Relaxed structures: Fm-3m Pd(110) on Cmcm ZrTe5(010)

5 cells of Pd(110) on 1 of ZrTe5(010), with [001] along [100]; the film is strained by +3.0% and −0.7% in the plane and −1.1% along its normal. The learned potential PET-MAD placed the film on the substrate, for up to three pairs of terminations. DFT then relaxed up to 6 Å on each side of the interface, with the rest of the substrate held and the rest of the film rigid, and the same atoms of each slab alone.

The interface (Pd45Te20Zr4), relaxed in r2SCAN+rVV10:
69
Lattice="4.0159 0 0 0 13.6843 0 0 0 38.4" pbc="T T F"
Te 2 4.793 7.047
Te 2.003 2.036 7.056
Te 4.014 10.272 8.453
Zr 4.009 3.423 8.745
Te 2.003 7.713 9.141
Te 2.001 12.814 9.144
Te 4.013 0.89 10.322
Te 4.011 5.956 10.317
Zr 2.009 10.264 10.683
Te 2.003 3.431 10.97
Te 0 8.884 12.373
Te 0 11.642 12.373
Te 0 2.042 14.427
Te 0 4.8 14.427
Te 1.989 10.599 15.678
Zr 2.007 3.497 16.1
Te 4.007 8.032 16.073
Te 3.999 13.132 16.649
Te 2.001 6.195 17.237
Zr 3.996 10.402 17.791
Te 2.008 1.25 18.244
Te 4.012 3.915 18.318
Te 1.977 8.553 19.462
Te 1.981 11.898 19.513
Pd 3.994 2.021 20.192
Pd 3.984 10.217 20.61
Pd 3.985 4.731 20.733
Pd 3.985 7.374 20.664
Pd 3.988 13.084 20.713
Pd 1.98 0.692 21.905
Pd 1.977 3.354 21.892
Pd 1.977 6.098 22
Pd 1.976 8.853 22.069
Pd 1.977 11.595 22.098
Pd 3.985 2.027 23.211
Pd 3.984 4.733 23.369
Pd 3.984 7.463 23.405
Pd 3.984 10.23 23.411
Pd 3.985 13.001 23.412
Pd 1.977 0.686 24.68
Pd 1.976 3.374 24.679
Pd 1.976 6.104 24.724
Pd 1.976 8.858 24.73
Pd 1.976 11.61 24.744
Pd 3.984 2.025 26.086
Pd 3.984 4.762 26.086
Pd 3.984 7.499 26.086
Pd 3.984 10.236 26.086
Pd 3.984 12.972 26.086
Pd 1.977 0.656 27.413
Pd 1.977 3.393 27.413
Pd 1.977 6.13 27.413
Pd 1.977 8.867 27.413
Pd 1.977 11.603 27.413
Pd 3.986 2.026 28.76
Pd 3.986 4.763 28.76
Pd 3.986 7.5 28.76
Pd 3.986 10.237 28.76
Pd 3.986 12.974 28.76
Pd 1.979 0.655 30.163
Pd 1.979 3.392 30.163
Pd 1.979 6.129 30.163
Pd 1.979 8.866 30.163
Pd 1.979 11.602 30.163
Pd 3.988 2.021 31.394
Pd 3.988 4.758 31.394
Pd 3.988 7.495 31.394
Pd 3.988 10.232 31.394
Pd 3.988 12.969 31.394

The strained slab of Fm-3m Pd(110) alone (Pd45), relaxed in r2SCAN+rVV10:
45
Lattice="4.0159 0 0 0 13.6843 0 0 0 24" pbc="T T F"
Pd 3.981 2.001 6.696
Pd 3.981 4.739 6.696
Pd 3.981 7.475 6.696
Pd 3.981 10.212 6.696
Pd 3.981 12.948 6.696
Pd 1.973 0.635 7.896
Pd 1.973 3.372 7.896
Pd 1.973 6.109 7.897
Pd 1.973 8.845 7.896
Pd 1.973 11.582 7.897
Pd 3.98 2.009 9.316
Pd 3.979 4.745 9.316
Pd 3.98 7.482 9.316
Pd 3.98 10.219 9.316
Pd 3.98 12.956 9.316
Pd 1.971 0.645 10.65
Pd 1.971 3.382 10.65
Pd 1.971 6.119 10.65
Pd 1.971 8.856 10.65
Pd 1.971 11.592 10.65
Pd 3.979 2.017 12.01
Pd 3.979 4.754 12.01
Pd 3.979 7.491 12.01
Pd 3.979 10.227 12.01
Pd 3.979 12.964 12.01
Pd 1.972 0.648 13.336
Pd 1.972 3.385 13.336
Pd 1.972 6.122 13.336
Pd 1.972 8.859 13.336
Pd 1.972 11.595 13.336
Pd 3.981 2.018 14.683
Pd 3.981 4.755 14.683
Pd 3.981 7.492 14.683
Pd 3.981 10.229 14.683
Pd 3.981 12.966 14.683
Pd 1.974 0.647 16.087
Pd 1.974 3.384 16.087
Pd 1.974 6.121 16.087
Pd 1.974 8.857 16.087
Pd 1.974 11.594 16.087
Pd 3.983 2.013 17.318
Pd 3.983 4.75 17.318
Pd 3.983 7.487 17.318
Pd 3.983 10.224 17.318
Pd 3.983 12.961 17.318
